Relaxed point defects in Sn2GaNi20B6 (Fm-3m)

Each is one defect in a periodic cell, named by the atoms that it adds and removes. Nearby atoms may have rearranged, and its site needn't be the most stable one. Unless it was free, the lattice is the bulk crystal's, which may come from another functional.

One interstitial N atom (B6GaNNi20Sn2), relaxed in r2SCAN with the lattice free:
30
Lattice="-5.382 0 5.2831 0 5.2831 5.2831 0 5.2831 -5.2831" pbc="T T T"
Ni -1.771 5.277 -3.381
Ni -1.248 4.071 -1.206
Ni -1.248 6.482 -1.206
Ni -1.771 1.897 -0.001
Ga -5.124 5.277 -0.001
B -2.418 5.277 -0.001
Ni -1.771 8.657 -0.001
Ni -1.248 4.071 1.204
Ni -1.248 6.482 1.204
Ni -5.361 3.49 1.786
Ni -3.558 5.277 1.801
Ni -5.361 7.063 1.786
Sn -2.695 2.635 2.641
Sn -2.695 7.918 2.641
B -5.376 5.277 2.908
Ni -1.771 5.277 3.379
Ni -5.361 1.78 3.496
Ni -5.361 8.773 3.496
Ni -4.199 4.046 4.051
Ni -4.199 6.508 4.051
Ni -3.558 1.795 5.282
B -5.376 2.903 5.282
B -3.145 5.277 5.282
N -1.707 5.277 5.282
B -5.376 7.651 5.282
Ni -3.558 8.758 5.282
Ni -4.199 4.046 6.513
Ni -4.199 6.508 6.513
B -5.376 5.277 7.656
Ni -3.558 5.277 8.764
